Relaxed structures from a DFT study of the Σ73 (11 -3 4)[11-2] symmetric tilt grain boundary in bcc Ta

They can include metastable forms and reference structures, such as a clean host or a free molecule. Learned potentials proposed many of the starting structures, and made any amorphous part.

One form of the boundary (Ta188), relaxed in r2SCAN:
188
Lattice="10.7935 8.1511 0 -5.3967 8.1511 0 0 0 26.1048" pbc="T T T"
Ta 1.337 10.257 0.08
Ta -1.335 2.098 0.15
Ta -2.61 6.641 0.279
Ta 5.402 6.58 0.429
Ta 1.418 2.947 0.536
Ta 0.11 7.443 0.693
Ta 4.02 11.035 0.799
Ta 4.099 3.706 1.126
Ta 8.078 7.343 1.073
Ta 6.763 11.798 1.301
Ta -5.361 8.153 1.466
Ta 2.736 8.158 1.476
Ta -1.293 4.511 1.632
Ta -2.599 8.971 1.874
Ta 1.373 12.612 1.851
Ta 1.458 5.279 2.147
Ta 5.357 8.869 2.262
Ta 4.054 13.359 2.415
Ta 0.073 9.74 2.54
Ta 8.075 9.668 2.666
Ta -3.99 6.056 2.785
Ta 4.137 6.059 2.893
Ta 0.077 2.397 2.968
Ta -1.214 6.899 3.168
Ta 2.786 10.467 3.266
Ta 2.853 3.124 3.535
Ta 6.76 6.772 3.594
Ta 1.474 7.653 3.799
Ta 5.422 11.263 3.81
Ta 9.463 7.557 3.965
Ta 8.154 12.128 4.078
Ta 0.063 12.061 4.241
Ta -3.961 8.45 4.276
Ta 0.164 4.836 4.521
Ta 2.712 12.827 4.981
Ta -1.216 9.086 5.151
Ta 6.699 9.092 5.246
Ta 2.858 5.455 5.277
Ta 3.897 8.203 5.309
Ta 9.454 9.969 5.346
Ta 5.451 13.622 5.287
Ta -2.547 6.501 5.574
Ta 1.447 10.021 5.617
Ta 1.486 2.653 5.772
Ta 5.655 6.068 6.273
Ta 4.156 10.834 6.435
Ta 8.2 7.058 6.54
Ta 1.004 7.172 6.464
Ta 4.148 3.455 6.649
Ta 6.841 11.572 6.574
Ta 5.461 16.028 6.611
Ta -1.281 4.277 6.683
Ta -0.006 2.156 7.994
Ta 1.454 4.562 8.016
Ta -3.839 5.903 7.991
Ta 3.489 6.409 8.008
Ta -1.233 6.829 8.025
Ta 5.499 8.581 8.008
Ta 2.681 9.076 8.003
Ta -0.07 9.458 7.995
Ta 8.178 9.478 7.998
Ta 1.679 11.953 7.984
Ta 4.284 13.242 7.994
Ta -2.884 9.239 8.051
Ta -1.415 4.227 9.264
Ta 5.328 15.99 9.325
Ta 4.094 3.432 9.376
Ta 6.729 11.535 9.39
Ta 8.095 7.029 9.454
Ta 1.005 7.186 9.532
Ta 4.081 10.834 9.604
Ta 5.59 6.043 9.776
Ta 1.403 2.664 10.247
Ta -2.626 6.485 10.424
Ta 1.387 10.031 10.383
Ta 9.375 9.954 10.63
Ta 2.795 5.441 10.744
Ta 3.835 8.196 10.716
Ta 5.379 13.617 10.708
Ta -1.281 9.071 10.848
Ta 6.631 9.085 10.766
Ta 2.636 12.824 11.039
Ta 0.076 4.85 11.444
Ta -4.045 8.44 11.696
Ta -0.013 12.043 11.803
Ta 8.081 12.116 11.908
Ta 9.396 7.552 12.031
Ta 1.398 7.644 12.206
Ta 5.35 11.261 12.192
Ta 6.689 6.763 12.422
Ta 2.776 3.11 12.481
Ta 2.709 10.456 12.742
Ta -1.294 6.893 12.828
Ta 0.002 2.392 13.016
Ta 4.06 6.045 13.132
Ta 6.731 14.204 13.202
Ta 8.006 9.662 13.331
Ta -0.005 9.722 13.481
Ta 3.979 13.355 13.589
Ta 5.287 8.86 13.746
Ta 1.377 5.267 13.851
Ta -2.682 8.959 14.126
Ta 1.298 12.596 14.179
Ta -1.366 4.504 14.353
Ta 2.661 8.144 14.529
Ta 10.757 8.15 14.519
Ta 6.69 11.792 14.685
Ta 4.023 3.69 14.903
Ta 7.996 7.331 14.926
Ta 3.939 11.024 15.2
Ta 0.04 7.434 15.315
Ta 1.343 2.943 15.468
Ta 5.324 6.563 15.592
Ta -2.678 6.634 15.718
Ta 9.386 10.247 15.837
Ta 1.259 10.243 15.945
Ta 5.319 13.905 16.02
Ta 6.61 9.403 16.22
Ta 2.611 5.835 16.318
Ta -1.363 9.531 16.647
Ta 2.544 13.178 16.588
Ta -0.025 5.039 16.863
Ta 3.922 8.649 16.852
Ta -4.066 8.745 17.017
Ta -2.757 4.174 17.13
Ta 5.333 4.241 17.294
Ta 9.358 7.853 17.329
Ta 5.232 11.466 17.573
Ta 2.685 3.475 18.033
Ta 6.613 7.217 18.203
Ta -0.054 2.68 18.339
Ta -1.303 7.21 18.298
Ta 2.539 10.847 18.329
Ta -4.057 6.333 18.399
Ta 1.5 8.099 18.362
Ta 7.944 9.801 18.627
Ta 3.95 6.282 18.67
Ta 3.911 13.649 18.824
Ta -0.258 10.234 19.325
Ta 1.241 5.468 19.487
Ta 4.393 9.131 19.516
Ta -1.444 4.73 19.627
Ta -2.803 9.244 19.592
Ta -0.064 0.274 19.664
Ta 6.678 12.025 19.736
Ta 1.249 12.847 19.702
Ta 1.113 3.06 21.046
Ta 3.717 4.349 21.036
Ta 5.467 6.844 21.047
Ta 9.236 10.4 21.043
Ta 5.403 14.147 21.046
Ta -2.781 6.824 21.051
Ta 8.28 7.063 21.104
Ta 2.716 7.226 21.055
Ta -0.102 7.721 21.06
Ta 6.63 9.473 21.077
Ta 1.907 9.894 21.06
Ta 3.943 11.741 21.068
Ta 6.811 12.075 22.316
Ta 0.068 0.312 22.377
Ta -1.332 4.767 22.443
Ta 1.302 12.871 22.428
Ta -2.698 9.273 22.506
Ta 4.392 9.116 22.585
Ta 1.316 5.469 22.656
Ta -0.194 10.259 22.828
Ta 3.994 13.638 23.299
Ta 4.01 6.271 23.436
Ta 8.022 9.817 23.476
Ta -3.978 6.348 23.682
Ta 0.018 2.685 23.76
Ta -1.234 7.217 23.818
Ta 1.561 8.106 23.769
Ta 2.602 10.861 23.797
Ta 6.678 7.232 23.9
Ta 2.76 3.479 24.092
Ta 5.321 11.452 24.496
Ta 9.442 7.862 24.749
Ta 5.409 4.259 24.856
Ta -2.684 4.186 24.96
Ta -4 8.75 25.084
Ta 0.047 5.041 25.245
Ta 3.999 8.659 25.258
Ta -1.292 9.539 25.474
Ta 2.62 13.193 25.534
Ta 2.688 5.846 25.794
Ta 6.69 9.409 25.88
Ta 5.395 13.911 26.068

One form of the boundary (Ta184), relaxed in r2SCAN:
184
Lattice="13.4919 -8.1511 0 2.6984 8.1511 0 0 0 25.5185" pbc="T T T"
Ta 5.296 5.398 0.086
Ta 1.26 1.694 0.168
Ta 9.404 1.684 0.23
Ta 13.438 -1.996 0.458
Ta 5.345 -1.942 0.523
Ta 9.444 -5.636 0.719
Ta 4 2.478 0.806
Ta 8.07 -1.168 1.026
Ta 2.657 7.006 1.023
Ta 12.175 -4.844 1.155
Ta 6.691 3.271 1.362
Ta 10.781 -0.417 1.537
Ta 2.646 -0.401 1.594
Ta 14.813 -4.083 1.846
Ta 9.424 4.063 1.859
Ta 13.491 0.387 2.097
Ta 5.364 0.396 2.163
Ta 9.449 -3.291 2.353
Ta 3.962 4.828 2.534
Ta 13.476 -7.018 2.663
Ta 8.077 1.144 2.684
Ta 12.14 -2.489 2.894
Ta 6.699 5.613 2.977
Ta 10.8 1.925 3.194
Ta 2.7 1.979 3.232
Ta 6.748 -1.715 3.481
Ta 14.876 -1.706 3.52
Ta 10.843 -5.41 3.614
Ta 5.371 2.706 3.869
Ta 13.531 -4.601 4.092
Ta 9.438 -1.004 4.058
Ta 4.035 7.173 4.073
Ta 8.08 3.487 4.29
Ta 12.132 -0.184 4.503
Ta 4.002 -0.141 4.548
Ta 8.12 -3.801 4.768
Ta 6.724 0.6 5.252
Ta 14.77 0.739 5.341
Ta 10.852 -3.267 5.474
Ta 2.526 4.194 5.495
Ta 5.345 5.056 5.492
Ta 9.422 1.342 5.595
Ta 1.414 1.372 5.589
Ta 5.367 -2.172 5.78
Ta 13.515 -2.16 5.834
Ta 12.257 2.206 5.958
Ta 4.228 2.071 6.459
Ta 2.783 6.768 6.57
Ta 13.247 -4.893 6.746
Ta 7.964 -1.517 6.67
Ta 6.751 2.975 6.799
Ta 10.688 -0.828 6.858
Ta 2.798 -0.602 6.944
Ta 9.344 3.812 6.989
Ta 13.469 -7.346 8.223
Ta 11.07 -5.654 8.222
Ta 9.276 -3.544 8.206
Ta 14.846 -3.018 8.225
Ta 12 -2.838 8.233
Ta 4.374 -2.632 8.225
Ta 13.481 -0.305 8.227
Ta 5.645 0.059 8.222
Ta 8.284 0.95 8.242
Ta 10.945 1.681 8.233
Ta 2.199 2.483 8.227
Ta 4.21 4.633 8.225
Ta 2.856 -0.565 9.508
Ta 9.492 3.864 9.537
Ta 10.763 -0.803 9.634
Ta 13.264 -4.891 9.71
Ta 6.868 3.037 9.676
Ta 8.04 -1.48 9.792
Ta 2.83 6.773 9.863
Ta 4.305 2.104 9.953
Ta 12.299 2.211 10.497
Ta 13.556 -2.154 10.62
Ta 5.43 -2.133 10.662
Ta 1.463 1.396 10.857
Ta 9.475 1.362 10.886
Ta 2.573 4.203 10.938
Ta 10.899 -3.268 10.984
Ta 5.4 5.074 10.951
Ta 14.815 0.745 11.11
Ta 6.778 0.634 11.202
Ta 8.182 -3.776 11.726
Ta 4.058 -0.115 11.891
Ta 12.183 -0.173 11.966
Ta 8.126 3.514 12.176
Ta 13.581 -4.585 12.361
Ta 9.477 -0.984 12.412
Ta 4.089 7.19 12.371
Ta 5.418 2.729 12.585
Ta 10.894 -5.398 12.845
Ta 14.93 -1.694 12.927
Ta 6.787 -1.684 12.989
Ta 2.752 1.996 13.217
Ta 10.845 1.942 13.282
Ta 6.746 5.636 13.478
Ta 12.191 -2.478 13.565
Ta 13.533 -7.006 13.782
Ta 8.12 1.168 13.785
Ta 4.015 4.844 13.914
Ta 9.499 -3.271 14.121
Ta 5.409 0.417 14.296
Ta 13.544 0.401 14.353
Ta 6.766 -4.063 14.618
Ta 1.377 4.083 14.605
Ta 2.7 -0.387 14.856
Ta 10.826 -0.396 14.923
Ta 6.741 3.291 15.112
Ta 12.228 -4.828 15.294
Ta 8.114 -1.144 15.443
Ta 2.714 7.018 15.422
Ta 9.491 -5.613 15.736
Ta 4.05 2.489 15.653
Ta 13.49 -1.979 15.992
Ta 5.391 -1.925 15.953
Ta 9.442 1.715 16.24
Ta 1.314 1.706 16.279
Ta 5.347 5.41 16.373
Ta 10.819 -2.706 16.628
Ta 12.156 -7.173 16.832
Ta 6.752 1.004 16.817
Ta 2.659 4.601 16.851
Ta 8.11 -3.487 17.049
Ta 12.188 0.141 17.307
Ta 4.059 0.184 17.263
Ta 8.07 3.801 17.527
Ta 9.466 -0.6 18.011
Ta 1.42 -0.739 18.1
Ta 5.338 3.267 18.234
Ta 10.846 -5.056 18.251
Ta 13.664 -4.194 18.254
Ta 14.776 -1.372 18.349
Ta 6.768 -1.342 18.354
Ta 10.823 2.172 18.539
Ta 2.676 2.16 18.593
Ta 3.933 -2.206 18.717
Ta 11.962 -2.071 19.218
Ta 13.407 -6.768 19.33
Ta 8.226 1.517 19.43
Ta 2.943 4.893 19.505
Ta 9.439 -2.975 19.558
Ta 5.502 0.828 19.618
Ta 6.846 -3.812 19.748
Ta 13.392 0.602 19.703
Ta 11.98 -4.633 20.984
Ta 13.992 -2.483 20.987
Ta 5.246 -1.681 20.992
Ta 7.907 -0.95 21.001
Ta 10.545 -0.059 20.981
Ta 2.709 0.305 20.987
Ta 11.816 2.632 20.984
Ta 4.191 2.838 20.992
Ta 1.344 3.018 20.984
Ta 6.914 3.544 20.965
Ta 5.12 5.654 20.981
Ta 2.722 7.346 20.982
Ta 6.698 -3.864 22.296
Ta 13.334 0.565 22.267
Ta 9.322 -3.037 22.435
Ta 5.427 0.803 22.393
Ta 2.926 4.891 22.469
Ta 13.361 -6.773 22.622
Ta 8.15 1.48 22.551
Ta 11.885 -2.104 22.713
Ta 3.892 -2.211 23.257
Ta 10.761 2.133 23.421
Ta 2.634 2.154 23.379
Ta 6.715 -1.362 23.645
Ta 14.728 -1.396 23.616
Ta 10.79 -5.074 23.711
Ta 13.617 -4.203 23.697
Ta 5.291 3.268 23.743
Ta 1.376 -0.745 23.869
Ta 9.412 -0.634 23.961
Ta 8.008 3.776 24.485
Ta 12.133 0.115 24.65
Ta 4.008 0.173 24.725
Ta 8.064 -3.514 24.935
Ta 12.101 -7.19 25.13
Ta 2.609 4.585 25.12
Ta 6.713 0.984 25.171
Ta 10.772 -2.729 25.344

One form of the boundary (Ta190), relaxed in r2SCAN:
190
Lattice="13.4919 -8.1511 0 2.6984 8.1511 0 0 0 26.3691" pbc="T T T"
Ta 11.478 -5.174 0.186
Ta 2.045 -0.757 0.299
Ta 10.178 -0.74 0.408
Ta 14.175 -4.452 0.601
Ta 8.827 3.779 0.597
Ta 4.763 0.054 0.796
Ta 12.883 0.164 0.92
Ta 3.438 4.541 1.012
Ta 8.883 -3.575 1.229
Ta 7.524 0.871 1.302
Ta 12.855 -7.333 1.504
Ta 6.155 5.279 1.593
Ta 11.501 -2.837 1.796
Ta 10.213 1.697 1.821
Ta 2.043 1.58 1.906
Ta 14.155 -2.009 2.091
Ta 6.157 -2.047 2.153
Ta 4.778 2.405 2.317
Ta 3.347 6.818 2.941
Ta 8.78 -1.111 3.058
Ta 9.983 -5.789 3.2
Ta 12.794 -4.997 3.171
Ta 7.529 2.998 3.174
Ta 3.383 -0.553 3.251
Ta 11.589 -0.474 3.308
Ta 2.019 4.078 3.359
Ta 7.521 -4.012 3.558
Ta 6.228 0.32 3.647
Ta 4.987 4.703 3.91
Ta 14.408 0.234 4.089
Ta 10.317 -3.214 4.364
Ta 4.876 -2.571 4.524
Ta 13.185 -2.395 4.547
Ta 0.764 1.052 4.505
Ta 9.901 1.412 4.47
Ta 3.34 1.898 4.591
Ta 3.255 4.483 5.798
Ta 14.211 -4.63 5.938
Ta 7.451 -2.127 5.95
Ta 4.859 -0.106 5.939
Ta 8.63 3.483 5.935
Ta 11.596 -5.438 5.979
Ta 8.79 -4.879 5.96
Ta 2.211 -1.072 5.963
Ta 10.091 -1.01 5.971
Ta 12.359 0.577 5.962
Ta 7.659 0.723 5.952
Ta 5.809 2.857 6.057
Ta 15.412 -1.424 6.466
Ta 12.764 -2.435 7.16
Ta 3.281 1.92 7.235
Ta 4.751 -2.589 7.359
Ta 9.864 1.435 7.421
Ta 0.684 1.112 7.457
Ta 10.133 -3.184 7.653
Ta 4.783 4.838 7.918
Ta 14.243 0.392 8.013
Ta 6.148 0.417 8.238
Ta 7.411 -3.967 8.347
Ta 1.96 4.134 8.403
Ta 3.36 -0.47 8.648
Ta 11.497 -0.447 8.618
Ta 12.741 -4.874 8.741
Ta 7.453 3.055 8.712
Ta 9.863 -5.718 8.799
Ta 8.672 -1.021 8.873
Ta 3.34 6.964 9.094
Ta 4.718 2.531 9.531
Ta 6.064 -1.973 9.733
Ta 14.115 -1.941 9.666
Ta 2.015 1.703 9.978
Ta 11.449 -2.758 10.132
Ta 10.093 1.749 10.088
Ta 6.066 5.36 10.263
Ta 12.819 -7.218 10.451
Ta 7.42 0.947 10.609
Ta 8.774 -3.503 10.685
Ta 3.35 4.647 10.833
Ta 12.823 0.215 10.995
Ta 4.695 0.144 11.084
Ta 14.133 -4.31 11.268
Ta 8.737 3.853 11.313
Ta 10.084 -0.662 11.511
Ta 2.003 -0.654 11.619
Ta 11.42 -5.087 11.733
Ta 6.034 3.049 11.934
Ta 7.352 -1.425 12.125
Ta 15.484 -1.38 12.158
Ta 11.442 2.294 12.38
Ta 3.349 2.273 12.453
Ta 12.79 -2.171 12.601
Ta 4.662 -2.219 12.693
Ta 0.641 1.48 12.907
Ta 8.738 1.503 12.974
Ta 10.078 -2.957 13.145
Ta 4.712 5.174 13.371
Ta 14.146 0.757 13.484
Ta 6.012 0.74 13.592
Ta 7.363 -3.779 13.781
Ta 2.015 4.452 13.786
Ta 11.428 -0.054 13.98
Ta 3.307 -0.164 14.105
Ta 12.753 -4.541 14.197
Ta 7.307 3.575 14.413
Ta 8.667 -0.871 14.487
Ta 3.335 7.333 14.689
Ta 10.035 -5.279 14.778
Ta 5.977 -1.697 15.006
Ta 4.689 2.837 14.98
Ta 14.147 -1.58 15.091
Ta 2.035 2.009 15.275
Ta 10.033 2.047 15.338
Ta 11.412 -2.405 15.501
Ta 12.843 -6.818 16.125
Ta 7.41 1.111 16.243
Ta 8.661 -2.998 16.358
Ta 12.807 0.553 16.436
Ta 3.396 4.997 16.355
Ta 6.208 5.789 16.385
Ta 14.172 -4.078 16.544
Ta 4.601 0.474 16.493
Ta 8.669 4.012 16.743
Ta 9.963 -0.32 16.832
Ta 11.204 -4.703 17.094
Ta 1.782 -0.234 17.274
Ta 5.873 3.214 17.549
Ta 6.289 -1.412 17.654
Ta 15.426 -1.052 17.69
Ta 3.005 2.395 17.732
Ta 11.314 2.571 17.708
Ta 12.851 -1.898 17.776
Ta 12.936 -4.483 18.982
Ta 7.561 -3.483 19.119
Ta 8.531 -0.723 19.136
Ta 3.831 -0.577 19.147
Ta 11.331 0.106 19.124
Ta 13.979 1.072 19.148
Ta 8.739 2.127 19.134
Ta 1.979 4.63 19.123
Ta 7.4 4.879 19.145
Ta 10.382 -2.857 19.241
Ta 6.099 1.01 19.156
Ta 4.595 5.438 19.164
Ta 0.778 1.424 19.65
Ta 3.427 2.435 20.344
Ta 12.909 -1.92 20.419
Ta 11.439 2.589 20.543
Ta 6.326 -1.435 20.606
Ta 15.506 -1.112 20.642
Ta 6.058 3.184 20.838
Ta 11.407 -4.838 21.103
Ta 1.947 -0.392 21.197
Ta 10.043 -0.417 21.422
Ta 8.779 3.967 21.532
Ta 14.23 -4.134 21.587
Ta 4.694 0.447 21.803
Ta 12.83 0.47 21.832
Ta 8.737 -3.055 21.897
Ta 3.45 4.874 21.925
Ta 6.327 5.718 21.983
Ta 7.519 1.021 22.058
Ta 12.851 -6.964 22.279
Ta 11.473 -2.531 22.715
Ta 2.076 1.941 22.85
Ta 10.126 1.973 22.917
Ta 14.175 -1.703 23.162
Ta 6.097 -1.749 23.272
Ta 4.741 2.758 23.317
Ta 10.125 -5.36 23.448
Ta 3.371 7.218 23.636
Ta 8.77 -0.947 23.793
Ta 7.417 3.503 23.87
Ta 12.84 -4.647 24.017
Ta 3.368 -0.215 24.18
Ta 11.495 -0.144 24.269
Ta 7.453 -3.853 24.498
Ta 2.057 4.31 24.452
Ta 6.106 0.662 24.696
Ta 14.187 0.654 24.803
Ta 4.77 5.087 24.918
Ta 10.157 -3.049 25.119
Ta 0.707 1.38 25.343
Ta 8.838 1.425 25.309
Ta 4.749 -2.294 25.565
Ta 12.841 -2.273 25.638
Ta 3.4 2.171 25.785
Ta 11.529 2.219 25.878
Ta 15.549 -1.48 26.091
Ta 7.452 -1.503 26.158
Ta 6.113 2.957 26.329

One form of the boundary (Ta96), relaxed in r2SCAN:
96
Lattice="8.0951 0 0 2.6984 8.1511 0 0 0 26.6755" pbc="T T T"
Ta 7.418 3.464 0.162
Ta 6.069 7.981 0.46
Ta 2.026 4.246 0.65
Ta 6.074 0.611 0.949
Ta 4.748 5.055 1.233
Ta 0.69 1.355 1.545
Ta 7.445 5.835 1.805
Ta 3.385 2.158 2.065
Ta 10.147 6.637 2.258
Ta 6.077 2.947 2.659
Ta 4.731 7.367 2.993
Ta 8.782 3.65 3.139
Ta 4.718 0.107 3.42
Ta 3.429 4.56 3.587
Ta 7.446 0.799 4
Ta 6.131 5.275 4.326
Ta 2.047 1.509 4.534
Ta 8.818 6.126 4.516
Ta 4.727 2.619 5.194
Ta 7.425 3.144 5.748
Ta 3.359 6.626 5.734
Ta 2.041 3.929 5.853
Ta 6.092 7.572 5.927
Ta 6.091 0.377 6.311
Ta 0.524 0.968 7.108
Ta 8.524 5.821 7.092
Ta 5.921 5.043 7.34
Ta 3.127 1.745 7.356
Ta 3.393 4.452 8.137
Ta 8.79 3.497 8.521
Ta 7.438 8.004 8.595
Ta 6.058 2.55 8.714
Ta 4.727 7.219 8.7
Ta 10.124 6.694 9.254
Ta 3.421 2.05 9.932
Ta 7.443 5.584 9.914
Ta 0.734 1.199 10.122
Ta 4.748 4.875 10.449
Ta 6.128 0.485 10.861
Ta 2.02 4.183 11.028
Ta 6.084 7.726 11.309
Ta 7.43 3.291 11.456
Ta 3.379 7.023 11.789
Ta 4.751 2.562 12.19
Ta 8.781 6.234 12.383
Ta 2.048 1.76 12.644
Ta 6.086 5.431 12.903
Ta 7.446 0.98 13.215
Ta 3.376 4.687 13.499
Ta 4.725 0.17 13.798
Ta 8.767 3.906 13.988
Ta 4.719 7.54 14.287
Ta 6.046 3.096 14.571
Ta 10.104 6.796 14.883
Ta 3.349 2.316 15.142
Ta 7.409 5.993 15.402
Ta 0.646 1.514 15.595
Ta 4.716 5.204 15.997
Ta 6.062 0.784 16.33
Ta 2.011 4.501 16.477
Ta 6.076 8.044 16.758
Ta 7.364 3.591 16.925
Ta 3.347 7.352 17.337
Ta 4.662 2.876 17.664
Ta 1.976 2.025 17.854
Ta 8.747 6.642 17.872
Ta 6.066 5.532 18.532
Ta 7.434 1.526 19.072
Ta 3.368 5.008 19.086
Ta 8.752 4.223 19.191
Ta 4.702 0.579 19.265
Ta 4.702 7.774 19.649
Ta 2.27 2.33 20.43
Ta 10.269 7.183 20.445
Ta 4.873 3.108 20.678
Ta 7.667 6.406 20.694
Ta 7.4 3.699 21.475
Ta 3.355 0.147 21.933
Ta 2.003 4.655 21.859
Ta 6.066 0.932 22.038
Ta 4.736 5.601 22.052
Ta 0.669 1.457 22.592
Ta 3.35 2.567 23.252
Ta 7.373 6.101 23.27
Ta 10.059 6.952 23.46
Ta 6.046 3.276 23.786
Ta 4.666 7.666 24.199
Ta 8.774 3.969 24.366
Ta 4.71 0.426 24.647
Ta 3.364 4.86 24.793
Ta 7.415 1.128 25.127
Ta 6.043 5.589 25.528
Ta 2.012 1.918 25.721
Ta 8.746 6.391 25.981
Ta 4.707 2.72 26.241
Ta 3.347 7.171 26.553

One form of the boundary (Ta94), relaxed in r2SCAN:
94
Lattice="8.0951 0 0 2.6984 8.1511 0 0 0 26.1089" pbc="T T T"
Ta 6.737 3.359 0.16
Ta 5.367 7.813 0.539
Ta 9.422 4.163 0.731
Ta 5.378 0.469 1.028
Ta 4.034 4.967 1.267
Ta 8.062 1.243 1.597
Ta 6.751 5.71 1.858
Ta 2.698 2.038 2.12
Ta 9.44 6.516 2.382
Ta 5.43 2.832 2.642
Ta 4.061 7.26 2.972
Ta 8.114 3.607 3.211
Ta 6.768 8.064 3.508
Ta 2.728 4.414 3.7
Ta 6.755 0.717 4.079
Ta 5.417 5.132 4.402
Ta 1.364 1.421 4.565
Ta 8.095 6.012 4.853
Ta 4.11 2.331 5.011
Ta 2.728 6.715 5.422
Ta 6.803 3.04 5.743
Ta 1.39 3.891 5.951
Ta 5.423 7.419 5.956
Ta 5.407 0.391 6.619
Ta 8.106 0.907 7.168
Ta 4.035 4.392 7.152
Ta 2.717 1.69 7.275
Ta 6.769 5.332 7.355
Ta 9.469 6.298 7.738
Ta 9.209 3.59 8.522
Ta 3.908 6.879 8.527
Ta 6.606 2.803 8.766
Ta 6.511 7.665 8.772
Ta 4.073 2.222 9.556
Ta 1.372 1.256 9.939
Ta 8.114 5.766 10.019
Ta 6.733 0.316 10.141
Ta 5.407 4.983 10.126
Ta 2.709 4.466 10.674
Ta 8.121 3.343 11.338
Ta 6.787 7.966 11.343
Ta 4.104 7.115 11.551
Ta 5.426 2.639 11.871
Ta 9.507 6.407 12.283
Ta 2.698 1.936 12.441
Ta 6.761 5.497 12.728
Ta 8.115 1.056 12.892
Ta 4.056 4.792 13.215
Ta 5.426 0.338 13.593
Ta 1.372 3.988 13.785
Ta 5.416 7.682 14.083
Ta 6.759 3.184 14.321
Ta 2.732 6.908 14.652
Ta 4.043 2.441 14.912
Ta 8.095 6.113 15.174
Ta 1.354 1.635 15.436
Ta 5.364 5.319 15.696
Ta 6.733 0.892 16.027
Ta 2.679 4.545 16.265
Ta 4.025 0.088 16.563
Ta 8.066 3.737 16.755
Ta 4.039 7.435 17.133
Ta 5.377 3.02 17.456
Ta 9.429 6.73 17.62
Ta 2.698 2.139 17.907
Ta 6.683 5.82 18.065
Ta 8.066 1.436 18.477
Ta 3.991 5.111 18.797
Ta 5.371 0.732 19.01
Ta 9.403 4.261 19.005
Ta 5.386 7.761 19.674
Ta 6.759 3.759 20.207
Ta 2.688 7.244 20.222
Ta 8.077 6.461 20.329
Ta 4.025 2.819 20.409
Ta 1.324 1.853 20.792
Ta 6.886 1.272 21.582
Ta 1.584 4.561 21.576
Ta 4.283 0.486 21.826
Ta 4.187 5.348 21.821
Ta 6.721 5.929 22.61
Ta 9.421 6.895 22.993
Ta 2.68 2.385 23.073
Ta 5.386 3.168 23.18
Ta 4.06 7.835 23.196
Ta 8.085 3.685 23.729
Ta 4.006 0.185 24.397
Ta 2.672 4.808 24.392
Ta 6.689 1.036 24.605
Ta 5.367 5.512 24.926
Ta 1.287 1.745 25.337
Ta 8.095 6.215 25.495
Ta 4.033 2.654 25.783
Ta 2.679 7.095 25.946
